Relaxed structures from a DFT study of an O vacancy in amorphous In-Ga oxide (In:Ga = 1:2)

They can include metastable forms and reference structures, such as a clean host or a free molecule. Learned potentials proposed many of the starting structures, and made any amorphous part.

A periodic cell (Ga48In24O107, charge +2), relaxed in r2SCAN:
179
Lattice="13.0232 0 0 0 13.0232 0 0 0 13.0232" pbc="T T T"
In 10.165 5.245 0.031
O 2.411 10.523 -0.001
O 0.412 7.197 0.19
Ga 9.202 8.151 0.533
O 9.588 9.979 0.545
Ga 11.301 10.63 0.481
O 9.322 3.38 0.62
O 0.548 2.262 0.654
O 12.018 4.414 0.735
O 8.437 6.365 0.668
O 3.009 1.082 0.786
Ga 2.679 12.236 0.792
Ga 7.467 3.457 0.932
O 9.027 12.523 1.003
In 2.164 8.499 1.097
O 6.717 1.788 1.234
In 3.497 4.868 1.155
O 11.154 1.318 1.287
Ga 0.433 5.693 1.289
In 5.087 10.621 1.418
O 6.875 9.503 1.584
Ga 8.142 10.929 1.647
O 0.933 12.741 1.578
In 5.785 7.626 1.743
O 6.58 12.175 1.948
Ga 12.02 2.937 1.997
O 4.086 8.826 2
Ga 1.732 1.693 2.121
O 5.127 5.655 2.09
O 2.106 6.279 2.101
O 11.469 11.075 2.235
O 3.537 11.683 2.345
O 9.417 8.228 2.478
O 2.75 3.498 2.638
O 1.343 9.63 2.628
O 7.627 4.104 2.672
In 10.166 12.957 2.688
Ga 6.814 0.779 2.879
O 12.836 5.257 3.051
In 0.299 11.484 3.141
O 0.296 2.339 3.155
O 9.904 5.47 3.22
O 6.897 6.902 3.43
Ga 8.732 6.871 3.442
O 8.552 1.108 3.511
O 10.816 2.912 3.483
Ga 6.177 5.021 3.459
O 8.942 11.127 3.451
O 2.699 1.071 3.603
Ga 9.198 3.716 3.606
In 10.538 9.563 3.629
Ga 3.887 2.447 3.832
Ga 2.701 9.96 3.849
O 5.273 0.902 3.94
In 1.736 5.069 3.921
Ga 11.486 6.073 3.989
Ga 3.695 12.547 4.047
O 5.234 3.615 4.139
O 11.819 7.862 4.064
O 11.666 13.008 4.262
O 4.366 10.65 4.409
O 1.887 11.656 4.494
O 12.281 10.329 4.704
In 12.274 2.044 4.915
O 3.323 5.431 5.17
Ga 0.151 8.557 5.202
O 1.987 8.924 5.217
O 8.54 3.294 5.296
O 8.742 6.93 5.342
O 6.409 5.311 5.49
O 0.858 6.643 5.504
O 4.686 8.018 5.524
In 8.963 1.217 5.619
O 0.585 3.93 5.59
In 6.678 7.39 5.626
O 9.794 9.666 5.636
In 8.207 11.143 5.555
Ga 11.525 11.766 5.697
O 3.528 2.736 5.796
O 11.153 5.555 5.819
O 7.239 0.079 5.871
Ga 4.691 4.36 5.91
O 6.826 9.575 5.901
Ga 4.95 9.801 5.862
O 3.793 12.825 5.975
In 5.405 1.125 6.226
O 0.791 1.355 6.174
In 2.905 7.208 6.17
O 10.759 2.007 6.409
Ga 12.886 5.412 6.449
O 9.862 12.335 6.391
In 1.79 12.6 6.419
Ga 1.821 2.81 6.482
Ga 7.427 4.083 6.498
Ga 9.636 6.171 6.758
O 5.935 3.101 6.9
O 12.933 11.728 6.866
O 12.406 8.519 6.97
Ga 10.619 9.013 7.112
O 4.482 5.614 7.552
O 8.596 4.914 7.73
O 4.915 9.964 7.737
O 6.726 7.528 7.762
O 7.774 11.074 7.794
O 9.87 7.534 7.98
O 2.383 8.213 8.005
Ga 6.781 9.427 7.994
Ga 11.017 1.898 8.201
O 2.017 3.403 8.189
O 12.994 5.754 8.216
O 5.442 0.47 8.26
O 10.58 10.431 8.271
Ga 9.553 12.028 8.471
In 0.426 7.782 8.611
Ga 12.742 12.185 8.619
O 1.362 0.01 8.652
Ga 6.723 12.267 8.738
O 11.172 0.134 8.767
Ga 5.587 6.577 8.84
O 8.246 0.336 8.918
O 12.263 3.081 8.88
Ga 3.637 9.225 8.897
In 3.688 4.365 9.034
Ga 0.694 4.305 9.235
O 9.735 2.655 9.397
Ga 8.577 4.56 9.66
O 7.508 9.232 9.673
O 4.665 7.943 9.785
O 12.809 10.738 9.778
Ga 5.028 1.1 9.892
O 2.128 5.405 9.86
O 7.278 3.313 10.012
In 9.011 7.846 9.979
Ga 11.048 10.283 10.093
O 5.917 11.395 10.136
Ga 8.175 1.672 10.216
O 4.459 2.813 10.217
O 5.228 5.356 10.173
O 3.023 10.395 10.192
Ga 1.773 0.642 10.286
O 7.798 6.184 10.298
Ga 11.233 3.529 10.404
O 9.62 11.381 10.409
O 10.899 8.525 10.53
O 3.581 0.302 10.733
O 0.533 7.971 10.651
O 12.812 4.608 10.925
O 9.996 4.814 10.911
O 1.553 2.366 11.018
O 6.435 1.109 11.09
Ga 5.796 3.902 11.195
Ga 4.379 11.264 11.192
Ga 7.043 9.938 11.324
In 1.17 10.487 11.355
In 1.602 6.33 11.564
Ga 4.622 7.978 11.648
O 1.028 12.622 11.605
O 8.992 1.005 11.789
O 11.623 2.319 11.799
Ga 12.127 8.012 11.977
O 8.081 8.331 11.979
O 5.274 9.673 11.989
In 3.334 2.169 12.126
Ga 9.34 12.157 12.109
Ga 0.367 3.413 12.248
Ga 7.339 6.369 12.166
O 7.601 11.388 12.329
O 3.018 7.586 12.394
O 11.23 12.13 12.431
O 7.036 4.447 12.474
O 12.559 9.719 12.565
O 4.462 3.763 12.666
O 5.709 6.979 12.717
In 6.537 0.117 12.938
Ga 10.127 1.932 12.877
O 10.76 7.242 12.931
O 4.639 12.085 12.861
In 12.737 0.444 12.979
O 1.621 4.707 13.002

A periodic cell (Ga48In24O107, charge +2), relaxed in HSE06:
179
Lattice="13.0232 0 0 0 13.0232 0 0 0 13.0232" pbc="T T T"
O 2.386 10.546 0.008
O 0.433 7.224 0.203
Ga 9.231 8.13 0.529
Ga 11.301 10.625 0.481
O 9.33 3.382 0.594
O 8.474 6.346 0.64
O 9.6 9.958 0.554
O 0.541 2.265 0.653
O 2.985 1.076 0.77
O 12.018 4.425 0.752
Ga 2.68 12.236 0.821
Ga 7.485 3.443 0.93
O 9.036 12.491 1.007
In 2.192 8.515 1.101
O 6.741 1.768 1.221
In 3.496 4.856 1.162
O 11.147 1.319 1.291
Ga 0.437 5.713 1.289
In 5.099 10.629 1.437
O 6.877 9.508 1.584
O 0.926 12.737 1.581
In 5.8 7.622 1.72
Ga 8.156 10.91 1.66
O 4.125 8.822 1.928
O 6.591 12.17 1.941
Ga 12.01 2.937 1.989
Ga 1.729 1.709 2.117
O 5.134 5.657 2.064
O 2.119 6.269 2.099
O 11.473 11.052 2.238
O 3.566 11.703 2.356
O 9.421 8.219 2.483
O 2.738 3.506 2.64
O 1.377 9.648 2.636
O 7.63 4.09 2.672
In 10.164 12.945 2.681
Ga 6.819 0.771 2.87
O 0.286 2.347 3.147
O 12.844 5.306 3.056
In 0.285 11.481 3.134
O 9.89 5.485 3.263
Ga 6.177 5.025 3.438
O 6.889 6.9 3.424
O 8.555 1.073 3.512
O 10.814 2.929 3.478
Ga 8.722 6.887 3.466
O 8.944 11.114 3.46
O 2.712 1.083 3.581
Ga 9.202 3.736 3.622
In 10.524 9.564 3.639
Ga 3.876 2.463 3.845
O 5.288 0.914 3.945
In 1.734 5.086 3.916
Ga 2.646 10.004 3.926
Ga 11.483 6.088 3.998
Ga 3.7 12.571 4.046
O 5.206 3.648 4.123
O 11.8 7.877 4.084
O 11.658 13.017 4.246
O 4.32 10.651 4.447
O 1.859 11.698 4.492
O 12.258 10.342 4.711
In 12.267 2.048 4.899
O 3.295 5.453 5.183
Ga 0.113 8.565 5.234
O 8.537 3.275 5.295
O 1.94 8.949 5.26
O 8.707 6.926 5.36
O 6.401 5.31 5.487
O 0.838 6.666 5.517
O 4.666 8.015 5.542
In 8.967 1.2 5.602
O 0.577 3.954 5.58
In 6.654 7.385 5.634
O 9.769 9.639 5.637
In 8.211 11.126 5.571
Ga 11.535 11.794 5.693
O 3.504 2.769 5.779
O 11.144 5.578 5.83
O 7.254 0.065 5.874
Ga 4.677 4.37 5.902
O 6.811 9.571 5.901
Ga 4.947 9.791 5.873
O 3.782 12.866 5.963
In 5.431 1.109 6.223
O 0.787 1.388 6.159
In 2.873 7.228 6.161
O 10.757 1.985 6.392
Ga 12.876 5.421 6.447
O 9.865 12.321 6.382
In 1.786 12.648 6.412
Ga 1.809 2.845 6.478
Ga 7.418 4.075 6.483
Ga 9.616 6.171 6.766
O 5.931 3.084 6.858
O 12.947 11.76 6.854
O 12.386 8.523 6.998
Ga 10.597 9.012 7.119
O 4.472 5.571 7.561
O 8.586 4.9 7.724
O 4.898 9.951 7.745
O 6.691 7.53 7.765
O 7.764 11.058 7.796
O 9.848 7.534 7.982
O 2.371 8.202 8.011
Ga 6.763 9.424 8.011
Ga 11.019 1.896 8.183
O 2.013 3.412 8.19
O 13.012 5.75 8.211
O 5.463 0.475 8.259
O 10.583 10.432 8.268
Ga 9.571 12.029 8.482
O 1.366 0.024 8.647
In 0.422 7.766 8.608
Ga 12.756 12.186 8.612
O 11.187 0.132 8.743
Ga 6.733 12.264 8.739
Ga 5.544 6.571 8.819
O 8.258 0.317 8.93
O 12.261 3.075 8.868
Ga 3.618 9.221 8.907
In 3.68 4.352 9.055
Ga 0.692 4.306 9.239
O 9.742 2.636 9.387
Ga 8.589 4.544 9.659
O 7.509 9.224 9.68
O 4.635 7.926 9.782
O 12.824 10.74 9.769
Ga 5.039 1.089 9.894
O 2.131 5.379 9.893
O 7.297 3.302 10.034
In 9.012 7.846 9.983
Ga 11.068 10.272 10.083
O 5.909 11.404 10.123
Ga 8.184 1.659 10.221
O 4.483 2.809 10.213
O 5.244 5.349 10.16
O 3.021 10.391 10.211
Ga 1.777 0.66 10.279
O 7.846 6.17 10.319
Ga 11.245 3.496 10.4
O 9.665 11.391 10.413
O 10.892 8.524 10.525
O 0.507 7.912 10.638
O 3.579 0.325 10.738
O 12.809 4.579 10.922
O 10.012 4.777 10.903
O 1.575 2.373 11.029
O 6.443 1.092 11.092
Ga 5.798 3.902 11.194
Ga 4.402 11.238 11.195
Ga 7.068 9.91 11.345
In 1.166 10.539 11.363
In 1.617 6.34 11.575
Ga 4.629 7.968 11.644
O 0.995 12.651 11.578
O 9.002 0.997 11.793
O 11.631 2.304 11.804
Ga 12.138 8.013 11.967
O 8.103 8.326 11.982
O 5.293 9.658 11.962
In 3.35 2.153 12.122
Ga 9.354 12.155 12.108
Ga 0.39 3.415 12.246
Ga 7.356 6.348 12.164
O 7.617 11.389 12.301
O 3.023 7.598 12.389
O 7.017 4.437 12.488
O 12.546 9.733 12.524
O 11.235 12.142 12.466
O 4.437 3.762 12.657
O 5.738 6.989 12.702
In 6.545 0.094 12.93
Ga 10.136 1.928 12.873
O 10.784 7.226 12.919
O 4.654 12.065 12.86
In 12.741 0.452 12.986
O 1.612 4.725 13.005
In 10.189 5.232 13.019

A periodic cell (Ga48In24O107, charge +2), relaxed in r2SCAN:
179
Lattice="13.0232 0 0 0 13.0232 0 0 0 13.0232" pbc="T T T"
In 10.162 5.21 0.014
O 10.807 7.201 0.001
O 4.841 12.119 0.001
O 0.439 7.133 0.179
Ga 11.333 10.579 0.481
O 0.531 2.243 0.64
O 9.307 3.343 0.577
Ga 9.248 8.084 0.608
O 9.616 9.929 0.567
O 12.004 4.376 0.717
O 8.438 6.318 0.703
O 3.02 1.148 0.766
Ga 7.466 3.444 0.945
Ga 2.706 12.346 0.944
O 8.975 12.496 0.972
In 3.516 4.864 1.137
O 11.136 1.274 1.251
O 6.738 1.758 1.265
Ga 0.414 5.625 1.255
In 2.183 8.282 1.271
O 6.902 9.497 1.504
O 0.929 12.746 1.547
In 5.152 10.683 1.62
Ga 8.21 10.875 1.701
In 5.82 7.602 1.768
Ga 12.004 2.897 1.958
O 4.144 8.834 1.978
Ga 1.719 1.773 2.104
O 5.176 5.615 2.054
O 2.118 6.264 2.088
O 6.661 12.131 2.101
O 11.503 11.058 2.217
O 3.548 11.703 2.441
O 9.348 8.241 2.535
O 1.441 9.733 2.535
O 2.738 3.525 2.599
O 7.632 4.096 2.676
In 10.126 12.979 2.695
Ga 6.79 0.774 2.957
O 12.853 5.25 3.027
O 0.277 2.359 3.152
O 9.943 5.545 3.174
In 0.286 11.551 3.159
O 10.784 2.889 3.406
O 9.034 11.09 3.428
O 2.72 1.076 3.509
Ga 6.182 4.996 3.485
O 6.866 6.855 3.505
Ga 8.715 6.879 3.536
O 8.511 1.068 3.613
Ga 9.24 3.821 3.601
In 10.62 9.537 3.582
Ga 3.873 2.487 3.775
Ga 2.703 10.061 3.879
O 5.261 0.954 4.003
In 1.706 5.064 3.954
Ga 11.522 6.088 3.979
O 11.917 7.866 3.967
Ga 3.737 12.634 4.136
O 5.246 3.615 4.215
O 11.702 12.992 4.209
O 4.368 10.736 4.514
O 1.879 11.71 4.514
O 12.294 10.336 4.706
In 12.179 2.055 4.887
O 3.378 5.605 4.978
Ga 0.165 8.56 5.194
O 1.984 8.933 5.152
O 8.754 3.61 5.314
O 8.684 6.857 5.405
O 0.878 6.647 5.505
O 4.697 8.081 5.535
O 9.786 9.463 5.547
In 8.319 10.982 5.5
O 3.305 2.85 5.583
O 0.507 3.961 5.584
In 8.791 1.319 5.707
O 6.356 5.237 5.673
Ga 11.557 11.799 5.697
O 11.171 5.608 5.816
In 6.642 7.335 5.755
Ga 4.537 4.528 5.907
Ga 5.005 9.836 5.923
O 7.184 12.73 5.852
O 6.859 9.532 5.99
O 3.726 13.018 6.021
O 0.669 1.335 6.16
In 2.908 7.266 6.207
In 5.115 1.523 6.382
O 10.703 1.921 6.402
Ga 1.695 2.792 6.448
O 9.883 12.246 6.364
In 1.75 12.626 6.441
Ga 12.885 5.46 6.487
Ga 7.401 3.927 6.56
O 7.148 2.12 6.73
Ga 9.582 6.007 6.763
O 12.377 8.444 6.926
O 12.946 11.675 6.879
Ga 10.58 8.875 7.056
O 5.089 3.454 7.348
O 4.135 5.958 7.538
Ga 7.019 12.718 7.7
O 8.544 4.84 7.81
O 4.925 10.019 7.82
O 6.68 7.564 7.88
O 7.835 11.053 7.887
O 9.848 7.417 7.972
O 2.292 8.409 7.964
Ga 6.781 9.488 8.085
O 5.404 0.341 8.231
Ga 11.019 1.836 8.19
O 2.001 3.31 8.154
O 0.102 5.775 8.245
O 10.534 10.276 8.23
Ga 9.598 11.932 8.461
In 0.399 7.857 8.613
Ga 12.787 12.123 8.644
O 1.418 12.968 8.63
O 8.434 0.421 8.668
O 11.228 0.066 8.758
O 12.27 3.075 8.823
Ga 5.371 6.643 8.788
In 3.792 4.192 8.87
Ga 3.579 9.289 8.915
Ga 0.761 4.264 9.227
O 9.778 2.61 9.42
Ga 8.577 4.496 9.709
O 12.82 10.561 9.673
O 4.494 7.93 9.822
O 7.453 9.247 9.788
Ga 5.115 0.904 9.919
In 8.963 7.786 9.915
O 2.27 5.162 9.964
O 5.285 5.254 9.991
Ga 11.047 10.15 10.022
Ga 8.218 1.563 10.14
O 7.317 3.212 10.11
O 2.955 10.408 10.226
Ga 1.821 0.571 10.272
O 4.539 2.634 10.274
Ga 11.268 3.496 10.369
O 7.846 6.122 10.393
O 9.716 11.35 10.363
O 10.866 8.429 10.566
O 0.529 7.888 10.657
O 3.625 0.117 10.787
O 12.846 4.56 10.902
O 10.035 4.765 10.922
O 6.583 0.762 10.972
O 1.587 2.274 11.017
Ga 5.802 3.898 11.15
In 1.096 10.463 11.336
O 0.817 12.582 11.411
In 1.678 6.292 11.524
Ga 7.149 9.747 11.544
Ga 3.997 11.244 11.6
O 9.037 0.941 11.747
Ga 4.585 8.06 11.658
O 11.657 2.275 11.775
O 5.275 9.788 11.766
Ga 12.144 7.937 11.993
O 8.152 8.251 12.041
In 3.382 2.191 12.086
Ga 9.391 12.102 12.052
Ga 0.402 3.373 12.212
Ga 7.335 6.327 12.207
O 7.644 11.361 12.185
O 2.982 7.676 12.418
O 11.24 12.072 12.449
O 6.982 4.44 12.503
O 4.44 3.834 12.602
O 12.606 9.654 12.585
O 5.725 7.081 12.693
Ga 10.138 1.917 12.824
O 2.574 10.857 12.825
In 12.732 0.429 12.929
In 6.723 0.08 12.986
O 1.628 4.675 13.006

A periodic cell (Ga48In24O107, charge +2), relaxed in HSE06:
179
Lattice="13.0232 0 0 0 13.0232 0 0 0 13.0232" pbc="T T T"
O 0.452 7.146 0.189
O 9.315 3.342 0.546
Ga 11.335 10.567 0.485
O 0.527 2.245 0.641
Ga 9.268 8.063 0.605
O 9.628 9.905 0.581
O 12 4.384 0.737
O 8.47 6.298 0.674
O 2.999 1.14 0.756
Ga 7.484 3.428 0.918
Ga 2.694 12.347 0.971
O 8.996 12.468 0.981
In 3.507 4.852 1.127
O 6.761 1.74 1.238
O 11.131 1.27 1.257
Ga 0.41 5.634 1.25
In 2.208 8.266 1.291
O 6.899 9.499 1.521
In 5.158 10.689 1.621
O 0.916 12.728 1.553
Ga 8.219 10.86 1.704
In 5.83 7.606 1.753
Ga 12 2.892 1.949
O 4.172 8.833 1.925
O 5.164 5.629 2.014
Ga 1.723 1.795 2.107
O 2.128 6.255 2.082
O 6.671 12.127 2.09
O 11.512 11.018 2.224
O 3.572 11.715 2.448
O 9.349 8.223 2.542
O 1.478 9.729 2.545
O 2.74 3.532 2.596
O 7.633 4.08 2.65
In 10.12 12.963 2.698
Ga 6.795 0.768 2.938
O 12.866 5.291 3.032
O 0.269 2.358 3.145
O 9.93 5.554 3.208
In 0.278 11.531 3.156
O 10.787 2.904 3.398
Ga 6.173 4.989 3.418
O 9.036 11.075 3.436
O 2.736 1.087 3.488
O 6.854 6.822 3.501
O 8.512 1.047 3.606
Ga 9.242 3.826 3.587
Ga 8.703 6.884 3.56
In 10.613 9.529 3.593
Ga 3.881 2.498 3.777
In 1.71 5.082 3.949
Ga 2.676 10.084 3.93
O 5.271 0.973 3.988
Ga 11.519 6.097 3.981
O 11.907 7.873 3.99
Ga 3.746 12.653 4.13
O 5.234 3.661 4.208
O 11.691 12.985 4.197
O 4.339 10.74 4.547
O 1.86 11.736 4.508
O 12.285 10.336 4.714
In 12.165 2.041 4.869
O 3.355 5.605 5.004
Ga 0.152 8.561 5.22
O 1.966 8.943 5.183
O 8.743 3.581 5.286
O 8.653 6.85 5.424
O 0.875 6.663 5.522
O 4.693 8.076 5.544
In 8.327 10.97 5.512
O 3.295 2.856 5.562
O 0.506 3.98 5.563
O 9.782 9.447 5.554
In 8.761 1.325 5.691
O 6.345 5.233 5.749
Ga 11.56 11.803 5.696
O 11.164 5.631 5.822
In 6.621 7.319 5.776
Ga 4.536 4.535 5.92
Ga 5.007 9.827 5.931
O 7.218 12.729 5.855
O 3.713 0.024 6.011
O 6.854 9.529 5.992
O 0.665 1.363 6.143
In 2.904 7.271 6.215
In 5.088 1.541 6.415
O 10.683 1.9 6.379
Ga 1.69 2.82 6.432
O 9.89 12.221 6.366
In 1.742 12.663 6.428
Ga 7.434 3.938 6.547
Ga 12.88 5.461 6.474
O 7.117 2.143 6.709
Ga 9.586 6.036 6.779
O 12.958 11.704 6.868
O 12.376 8.454 6.953
Ga 10.582 8.89 7.071
O 5.007 3.434 7.367
O 4.108 5.961 7.551
Ga 7.027 12.715 7.696
O 8.582 4.828 7.807
O 4.916 10.008 7.827
O 6.649 7.571 7.888
O 7.827 11.049 7.889
O 9.838 7.439 7.983
O 2.292 8.397 7.979
O 1.981 3.332 8.141
Ga 6.773 9.487 8.095
O 5.415 0.338 8.229
Ga 11.007 1.837 8.168
O 0.085 5.765 8.232
O 10.544 10.29 8.236
Ga 9.607 11.942 8.454
In 0.412 7.821 8.607
Ga 12.791 12.135 8.633
O 1.417 12.985 8.63
O 11.233 0.073 8.732
O 8.432 0.419 8.665
O 12.256 3.066 8.81
Ga 5.341 6.645 8.789
In 3.765 4.197 8.886
Ga 3.57 9.29 8.93
Ga 0.743 4.268 9.219
O 9.779 2.592 9.418
Ga 8.593 4.486 9.708
O 12.821 10.598 9.691
O 4.479 7.929 9.833
O 7.467 9.246 9.791
Ga 5.125 0.901 9.916
In 8.97 7.796 9.933
O 2.248 5.168 9.967
O 5.282 5.247 9.98
Ga 11.055 10.166 10.023
Ga 8.223 1.555 10.142
O 7.332 3.21 10.12
O 2.944 10.407 10.241
Ga 1.829 0.578 10.27
O 4.55 2.627 10.281
Ga 11.275 3.458 10.368
O 7.883 6.117 10.399
O 9.736 11.374 10.361
O 0.499 7.828 10.64
O 10.854 8.457 10.578
O 3.634 0.116 10.78
O 12.844 4.519 10.897
O 10.051 4.735 10.915
O 6.59 0.751 10.968
O 1.624 2.274 11.027
Ga 5.802 3.898 11.14
In 1.089 10.521 11.348
O 0.816 12.617 11.42
In 1.684 6.298 11.532
Ga 7.155 9.742 11.545
Ga 3.997 11.245 11.607
Ga 4.587 8.064 11.667
O 5.28 9.79 11.744
O 9.038 0.933 11.754
O 11.662 2.254 11.781
Ga 12.153 7.943 11.985
O 8.159 8.251 12.047
In 3.41 2.164 12.089
Ga 9.403 12.102 12.054
Ga 0.434 3.358 12.2
Ga 7.346 6.319 12.202
O 7.663 11.351 12.19
O 2.989 7.664 12.427
O 6.965 4.439 12.502
O 11.247 12.069 12.472
O 4.426 3.823 12.6
O 12.61 9.664 12.563
O 5.752 7.099 12.683
Ga 10.145 1.906 12.823
O 2.57 10.889 12.822
In 12.731 0.43 12.947
In 6.73 0.06 12.974
O 1.618 4.685 13.002
In 10.183 5.199 13.004
O 10.823 7.188 13.004
O 4.862 12.108 13.02

A periodic cell (Ga48In24O107), relaxed in r2SCAN:
179
Lattice="13.0232 0 0 0 13.0232 0 0 0 13.0232" pbc="T T T"
In 12.75 0.43 0.02
O 2.293 10.479 0.083
O 0.435 7.231 0.21
O 9.212 3.376 0.408
Ga 9.227 8.135 0.507
O 9.593 10.002 0.496
Ga 11.324 10.617 0.464
O 8.408 6.311 0.594
O 2.933 1.126 0.671
O 0.486 2.276 0.706
O 11.942 4.399 0.73
Ga 2.72 12.282 0.68
Ga 7.428 3.444 0.939
O 8.998 12.492 1.037
In 2.189 8.425 1.096
In 3.516 4.686 1.171
O 11.079 1.343 1.303
O 6.693 1.778 1.313
Ga 0.424 5.686 1.251
O 6.858 9.51 1.491
In 5.081 10.652 1.491
O 0.958 12.687 1.591
In 5.812 7.567 1.69
Ga 8.15 10.891 1.693
Ga 11.986 2.943 2.022
O 5.173 5.578 2.038
O 6.579 12.165 1.977
Ga 1.696 1.615 2.122
O 2.158 6.199 2.065
O 4.15 8.779 2.083
O 11.634 11.016 2.206
O 3.511 11.72 2.252
O 9.389 8.326 2.423
O 2.689 3.446 2.727
O 7.674 4.087 2.685
In 10.13 12.966 2.722
Ga 6.764 0.763 2.947
O 1.653 9.325 2.856
O 12.83 5.22 2.995
O 9.973 5.686 3.1
In 0.618 11.161 3.05
O 0.219 2.219 3.168
O 6.919 6.913 3.353
O 2.74 0.998 3.535
O 10.738 2.959 3.496
Ga 6.221 5.025 3.473
Ga 8.743 7.021 3.488
In 10.651 9.589 3.549
O 8.958 11.043 3.459
O 8.45 0.905 3.719
Ga 9.279 4.023 3.672
Ga 3.902 2.363 3.817
In 1.707 5.062 3.898
Ga 11.565 6.156 3.949
O 11.917 7.93 3.947
O 5.286 0.886 4.047
Ga 3.307 9.179 3.982
Ga 3.496 12.366 4.017
O 5.207 3.612 4.115
O 11.331 0.023 4.435
O 4.433 10.672 4.381
O 12.414 10.338 4.636
O 1.8 11.785 4.575
In 12.243 1.993 4.943
O 4.407 7.878 4.905
Ga 0.238 8.597 5.17
O 8.671 7.265 5.321
O 8.782 4.376 5.385
O 3.099 5.264 5.357
O 6.283 5.393 5.443
O 0.845 6.645 5.397
O 2.043 8.97 5.398
In 6.415 7.547 5.483
O 0.537 3.893 5.575
O 10.085 9.911 5.647
In 8.209 11.009 5.605
In 9.045 1.226 5.716
O 3.541 2.543 5.732
Ga 11.397 11.611 5.698
Ga 4.627 4.42 5.798
O 11.191 5.69 5.756
O 6.676 9.631 5.909
Ga 5.059 11.002 6.081
O 3.81 12.576 6.131
O 0.771 1.336 6.208
O 7.322 2.153 6.233
In 5.342 1.269 6.259
In 2.913 7.198 6.272
O 6.462 12.305 6.273
Ga 1.831 2.793 6.42
Ga 12.9 5.429 6.415
O 10.762 2.122 6.452
Ga 9.42 5.977 6.478
O 9.666 12.363 6.482
In 1.702 12.546 6.48
Ga 7.295 3.989 6.563
O 12.393 8.454 6.922
O 12.797 11.715 6.893
Ga 10.601 8.886 7.105
O 5.464 3.634 7.265
O 4.169 6.03 7.583
O 6.596 7.569 7.65
O 8.459 4.942 7.784
O 9.758 7.417 7.837
O 4.868 10.076 7.758
O 7.861 10.931 7.92
Ga 6.697 9.421 7.971
O 2.142 3.316 8.128
O 2.283 8.309 8.063
Ga 11.112 1.818 8.216
O 0.186 5.7 8.178
O 5.532 0.877 8.281
O 10.562 10.298 8.302
Ga 6.675 12.396 8.329
In 0.363 7.777 8.602
Ga 9.508 11.896 8.551
Ga 12.721 12.129 8.665
O 1.324 12.999 8.724
O 11.147 0.056 8.803
In 3.906 4.234 8.808
Ga 5.444 6.674 8.76
O 8.262 0.283 8.869
O 12.395 2.997 8.858
Ga 3.568 9.298 8.872
Ga 0.867 4.217 9.232
O 9.859 2.588 9.393
Ga 8.696 4.589 9.592
O 7.332 9.135 9.714
O 12.843 10.623 9.748
In 8.961 7.822 9.825
O 4.583 7.992 9.767
O 7.483 3.254 9.903
Ga 5.129 0.924 10.049
O 2.355 5.131 9.974
O 5.401 5.272 9.958
O 5.784 11.938 9.957
Ga 11.092 10.138 10.109
Ga 8.289 1.588 10.169
O 3.016 10.41 10.233
Ga 11.327 3.51 10.338
Ga 1.825 0.661 10.36
O 4.522 2.787 10.396
O 7.887 6.131 10.376
O 10.904 8.35 10.428
O 9.679 11.247 10.47
O 0.518 7.811 10.64
O 3.574 0.217 10.731
O 10.096 4.804 10.84
Ga 6.039 3.771 10.895
O 12.867 4.588 10.861
O 1.598 2.375 11.077
Ga 4.415 11.374 11.079
O 6.524 1.307 11.252
Ga 7.154 9.828 11.431
In 1.176 10.499 11.366
In 1.679 6.262 11.508
Ga 4.601 8.087 11.601
O 1.002 12.611 11.627
O 9.101 0.922 11.73
O 11.663 2.319 11.784
O 5.319 9.764 11.834
Ga 12.136 7.922 11.939
O 8.155 8.32 11.968
Ga 7.286 6.302 12.137
Ga 9.358 12.097 12.13
Ga 0.336 3.38 12.234
O 7.58 11.425 12.235
In 3.366 2.635 12.292
O 3.018 7.628 12.35
O 12.44 9.701 12.382
O 6.708 4.386 12.507
O 11.236 12.158 12.49
O 5.715 7.072 12.645
Ga 10.147 1.928 12.825
O 4.638 12.051 12.85
In 6.527 0.114 12.97
O 1.498 4.72 12.985
In 10.157 5.23 12.983
O 10.783 7.221 12.963
